Relaxed surfaces of Si (Cmcm)

Miller indices refer to the conventional cell with roughly a = 3.8 Å, b = 10.7 Å, c = 12.7 Å. A slab's termination, or an adsorbate's site, needn't be the most stable one. Unless it was free, the lattice is the bulk crystal's, which may come from another functional.

A (061) slab (Si144), relaxed in r2SCAN with the first 56 atoms held:
144
Lattice="7.6603 0 0 1.9151 38.4318 0 0 0 24.073" pbc="T T F"
Si 1.915 19.99 10.123
Si 5.745 19.99 10.123
Si 3.83 23.167 10.137
Si 7.66 23.167 10.137
Si 1.915 13.623 10.398
Si 5.745 13.623 10.398
Si 3.83 34.721 10.523
Si 7.66 34.721 10.523
Si 1.915 33.319 10.562
Si 5.745 33.319 10.562
Si 1.915 15.984 10.687
Si 5.745 15.984 10.687
Si 3.83 6.441 10.948
Si 7.66 6.441 10.948
Si 1.915 9.618 10.962
Si 5.745 9.618 10.962
Si 3.83 4.111 11.276
Si 7.66 4.111 11.276
Si 1.915 28.418 11.252
Si 5.745 28.418 11.252
Si 3.83 12.935 11.578
Si 7.66 12.935 11.578
Si 3.83 27.06 11.602
Si 7.66 27.06 11.602
Si 1.915 7.428 11.892
Si 5.745 7.428 11.892
Si 3.83 10.605 11.906
Si 7.66 10.605 11.906
Si 1.915 1.062 12.167
Si 5.745 1.062 12.167
Si 1.915 20.757 12.331
Si 5.745 20.757 12.331
Si 3.83 22.159 12.292
Si 7.66 22.159 12.292
Si 1.915 3.423 12.456
Si 5.745 3.423 12.456
Si 1.915 32.311 12.717
Si 5.745 32.311 12.717
Si 3.83 35.488 12.731
Si 7.66 35.488 12.731
Si 1.915 15.857 13.021
Si 5.745 15.857 13.021
Si 1.915 29.982 13.045
Si 5.745 29.982 13.045
Si 3.83 0.373 13.347
Si 7.66 0.373 13.347
Si 3.83 14.498 13.371
Si 7.66 14.498 13.371
Si 3.83 33.298 13.661
Si 7.66 33.298 13.661
Si 1.915 36.476 13.675
Si 5.745 36.476 13.675
Si 3.83 26.932 13.936
Si 7.66 26.932 13.936
Si 3.83 9.598 14.061
Si 7.66 9.598 14.061
Si 1.651 21.858 6.725
Si 5.485 21.874 6.752
Si 0.696 3.075 7.083
Si 3.218 3.159 7.142
Si 5.808 34.848 7.066
Si 0.361 0.809 7.4
Si 3.992 0.938 7.439
Si 3.544 20.62 7.403
Si 7.379 20.608 7.394
Si 3.878 31.641 7.529
Si 7.642 31.613 7.501
Si 2.214 13.216 8.017
Si 6.036 13.216 8.025
Si 1.935 34.891 8.01
Si 7.881 38.218 8.05
Si 1.913 26.044 8.239
Si 5.778 32.779 8.243
Si 4.105 38.056 8.154
Si 4.147 14.616 8.262
Si 7.98 14.605 8.281
Si 1.917 32.574 8.312
Si 3.769 29.623 8.38
Si 7.729 29.613 8.392
Si 4.054 35.752 8.38
Si 7.533 35.878 8.372
Si 2.17 9.316 8.569
Si 6.007 9.318 8.564
Si 1.92 28.339 8.874
Si 5.743 28.586 8.881
Si 1.934 22.137 9.121
Si 5.761 22.154 9.135
Si 7.94 8.036 9.175
Si 4.113 8.054 9.192
Si 3.823 19.011 9.176
Si 7.654 19.012 9.182
Si 5.74 26.28 9.189
Si 3.585 2.58 9.434
Si 7.58 2.625 9.361
Si 3.837 16.657 9.505
Si 7.666 16.657 9.499
Si 5.622 1.315 9.818
Si 3.644 25.487 9.799
Si 7.838 25.489 9.8
Si 1.725 1.185 9.908
Si 1.911 8.181 14.092
Si 5.752 8.192 14.082
Si 3.821 29.282 14.274
Si 7.645 29.278 14.282
Si 5.965 19.738 14.478
Si 1.831 19.76 14.474
Si 3.778 23.07 14.513
Si 7.814 22.807 14.62
Si 7.616 2.199 14.843
Si 2.076 3.152 14.84
Si 5.504 3.165 14.837
Si 2.08 17.449 14.789
Si 5.555 17.45 14.796
Si 3.914 20.752 14.838
Si 5.856 23.996 14.902
Si 1.923 26.17 15.051
Si 5.747 26.259 15.096
Si 3.802 1.612 15.377
Si 2.217 34.846 15.429
Si 6.044 34.871 15.432
Si 7.645 16.697 15.464
Si 7.645 14.396 15.749
Si 1.941 23.909 15.689
Si 3.814 14.595 15.754
Si 7.717 20.698 15.775
Si 4.893 5.082 15.934
Si 2.686 5.067 15.952
Si 4.113 33.584 16.057
Si 7.931 33.585 16.052
Si 1.722 7.141 16.237
Si 5.842 7.155 16.222
Si 1.943 13.339 16.243
Si 5.683 13.34 16.244
Si 3.805 10.456 16.284
Si 3.815 16.912 16.347
Si 2.251 28.17 16.333
Si 7.637 10.099 16.393
Si 6.105 28.298 16.384
Si 3.777 8.173 16.564
Si 4.113 29.598 16.64
Si 8.02 29.617 16.648
Si 1.836 11.321 17.094
Si 5.779 11.32 17.09
Si 7.616 8.002 17.573

A (043) slab (Si120), relaxed in r2SCAN with the first 42 atoms held:
120
Lattice="7.6603 0 0 1.9151 30.0367 0 0 0 25.0375" pbc="T T F"
Si 1.915 23.467 10.498
Si 5.745 23.467 10.498
Si 3.83 16.059 10.658
Si 7.66 16.059 10.658
Si 1.915 29.613 10.773
Si 5.745 29.613 10.773
Si 3.83 28.352 11.387
Si 7.66 28.352 11.387
Si 3.83 11.87 11.502
Si 7.66 11.87 11.502
Si 1.915 4.462 11.662
Si 5.745 4.462 11.662
Si 3.83 7.719 11.773
Si 7.66 7.719 11.773
Si 3.83 23.326 11.857
Si 7.66 23.326 11.857
Si 1.915 13.158 11.955
Si 5.745 13.158 11.955
Si 3.83 1.186 12.469
Si 7.66 1.186 12.469
Si 3.83 21.055 12.567
Si 7.66 21.055 12.567
Si 1.915 6.626 12.651
Si 5.745 6.626 12.651
Si 3.83 9.883 12.762
Si 7.66 9.883 12.762
Si 1.915 2.475 12.921
Si 5.745 2.475 12.921
Si 3.83 16.029 13.037
Si 7.66 16.029 13.037
Si 1.915 14.768 13.651
Si 5.745 14.768 13.651
Si 3.83 28.323 13.766
Si 7.66 28.323 13.766
Si 1.915 20.915 13.926
Si 5.745 20.915 13.926
Si 3.83 24.172 14.036
Si 7.66 24.172 14.036
Si 1.915 9.742 14.12
Si 5.745 9.742 14.12
Si 1.915 29.611 14.219
Si 5.745 29.611 14.219
Si 1.909 4.702 6.873
Si 8.936 20.724 7.106
Si 6.41 20.754 7.109
Si 1.962 26.692 7.079
Si 5.729 9.139 7.27
Si 1.903 8.937 7.515
Si 4.607 1.545 7.693
Si 6.811 1.661 7.728
Si 5.707 4.849 7.702
Si 3.72 28.321 7.874
Si 7.728 3.751 8.05
Si 7.85 28.169 7.967
Si 3.717 3.676 8.056
Si 3.801 9.982 8.13
Si 7.658 9.971 8.135
Si 1.911 6.714 8.213
Si 1.888 13.492 8.156
Si 1.634 18.794 8.316
Si 5.621 18.893 8.324
Si 5.833 29.435 8.288
Si 5.728 7.073 8.35
Si 1.902 29.691 8.45
Si 3.585 12.079 9.05
Si 5.726 12.981 8.982
Si 7.866 12.065 9.062
Si 1.968 25.455 9.224
Si 3.655 18.109 9.387
Si 1.992 21.302 9.374
Si 5.952 21.289 9.386
Si 7.453 18.06 9.502
Si 3.787 6.808 9.622
Si 7.686 6.816 9.618
Si 3.813 26.779 9.679
Si 5.764 25.6 9.753
Si 7.756 26.688 9.768
Si 1.916 14.73 10.169
Si 5.746 14.871 10.212
Si 3.847 4.541 10.284
Si 7.641 4.553 10.293
Si 3.953 20.291 10.322
Si 7.812 20.262 10.436
Si 3.787 17.75 14.507
Si 7.594 17.636 14.736
Si 1.886 7.495 14.817
Si 5.792 7.495 14.815
Si 1.865 23.101 14.987
Si 5.772 23.113 14.996
Si 7.897 26.374 14.988
Si 4.031 26.304 15.063
Si 1.864 18.917 15.181
Si 5.664 18.922 15.215
Si 2.158 2.306 15.358
Si 5.517 2.301 15.358
Si 7.669 1.436 15.485
Si 2.032 14.875 16.019
Si 3.842 7.308 16.093
Si 5.74 14.908 16.06
Si 2.073 25.507 16.131
Si 6.054 25.599 16.138
Si 3.833 0.85 16.225
Si 7.669 7.595 16.221
Si 1.988 4.393 16.321
Si 5.689 4.384 16.329
Si 1.854 10.666 16.326
Si 5.87 10.67 16.336
Si 3.876 16.344 16.368
Si 7.751 16.081 16.554
Si 3.861 9.551 16.69
Si 2.765 12.784 16.686
Si 4.972 12.797 16.69
Si 7.667 5.34 16.861
Si 3.84 5.305 17.288
Si 6.453 23.637 17.291
Si 8.988 23.602 17.279
Si 2.806 18.379 17.39
Si 7.689 9.66 17.516
Si 8.127 18.277 17.476
Si 5.172 18.394 17.554
